Relaxed structures: P21/c MoO2(100) on P42/mnm TaO2(101)

1 cell of MoO2(100) on 1 of TaO2(101), with [010] along [010]; the film is strained by +1.7% and +1.3% in the plane and −1.1% along its normal. The learned potential PET-MAD placed the film on the substrate, for up to three pairs of terminations. DFT then relaxed up to 6 Å on each side of the interface, with the rest of the substrate held and the rest of the film rigid, and the same atoms of each slab alone.

The interface (12 Mo, 44 O and 10 Ta atoms), relaxed in r2SCAN+rVV10:
66
Lattice="4.948 0 0 0 5.7118 0 0 0 38.4" pbc="T T F"
O 1.124 1.908 6.507
O 1.358 4.767 6.502
Ta 0.173 0.265 7.272
Ta 2.302 3.123 7.277
O 3.563 1.541 7.706
O 3.863 4.396 7.694
O 1.098 0.512 9.034
O 1.374 3.368 9.039
Ta 2.567 1.776 9.534
Ta 4.853 4.629 9.53
O 3.448 0.023 10.371
O 3.973 2.878 10.373
O 1.528 1.676 11.396
O 0.947 4.53 11.395
Ta 0 2.851 12.15
Ta 2.474 5.707 12.15
O 3.892 1.219 12.716
O 3.531 4.076 12.715
O 1.351 0.208 13.913
O 1.123 3.064 13.914
Ta 4.895 1.528 14.498
Ta 2.526 4.382 14.496
O 3.468 2.606 15.347
O 3.953 5.463 15.346
O 1.075 1.402 16.316
O 1.4 4.257 16.316
Ta 2.442 2.59 17.164
Ta 0.039 5.445 17.154
O 3.754 1.264 17.759
O 3.672 4.122 17.753
O 1.372 2.69 18.741
O 1.095 5.551 18.738
Mo 4.913 1.424 19.68
Mo 2.505 4.279 19.673
O 3.728 2.83 20.221
O 3.689 5.687 20.224
O 1.176 1.757 21.194
O 1.295 4.612 21.192
Mo 4.909 0.255 21.813
Mo 2.508 3.112 21.811
O 3.502 1.474 22.561
O 3.917 4.328 22.56
O 1.007 0.217 23.576
O 1.462 3.072 23.575
Mo 2.433 1.392 24.351
Mo 0.038 4.247 24.352
O 3.843 2.688 24.91
O 3.573 5.543 24.91
O 1.362 1.795 25.973
O 1.107 4.651 25.974
Mo 2.514 0.247 26.534
Mo 4.907 3.101 26.532
O 3.958 1.402 27.304
O 3.461 4.26 27.309
O 1.467 0.168 28.345
O 1.004 3.025 28.347
Mo 0.079 1.342 29.08
Mo 2.395 4.199 29.08
O 3.564 2.62 29.62
O 3.855 5.477 29.623
O 1.105 1.71 30.775
O 1.365 4.565 30.781
Mo 4.778 0.166 31.23
Mo 2.645 3.022 31.229
O 3.608 1.433 31.943
O 3.813 4.287 31.941

The strained slab of P21/c MoO2(100) alone (12 Mo and 24 O atoms), relaxed in r2SCAN+rVV10:
36
Lattice="4.948 0 0 0 5.7118 0 0 0 26.88" pbc="T T F"
O 1.122 2.825 6.956
O 1.35 5.682 6.956
Mo 0.16 1.174 7.684
Mo 2.312 4.03 7.684
O 3.571 2.502 8.111
O 3.848 5.357 8.111
O 1.087 1.609 9.283
O 1.384 4.465 9.282
Mo 4.872 0.03 9.816
Mo 2.547 2.886 9.815
O 3.462 1.201 10.541
O 3.958 4.056 10.541
O 1.493 2.836 11.595
O 0.976 5.694 11.596
Mo 2.433 1.136 12.349
Mo 0.038 3.991 12.351
O 3.843 2.431 12.909
O 3.574 5.287 12.909
O 1.363 1.538 13.972
O 1.107 4.394 13.973
Mo 4.908 2.844 14.531
Mo 2.514 5.702 14.533
O 3.958 1.145 15.303
O 3.461 4.003 15.308
O 1.004 2.769 16.346
O 1.467 5.623 16.344
Mo 0.079 1.085 17.078
Mo 2.396 3.942 17.079
O 3.565 2.363 17.619
O 3.855 5.22 17.622
O 1.106 1.453 18.774
O 1.366 4.308 18.78
Mo 2.646 2.766 19.228
Mo 4.778 5.621 19.229
O 3.608 1.176 19.942
O 3.814 4.03 19.94
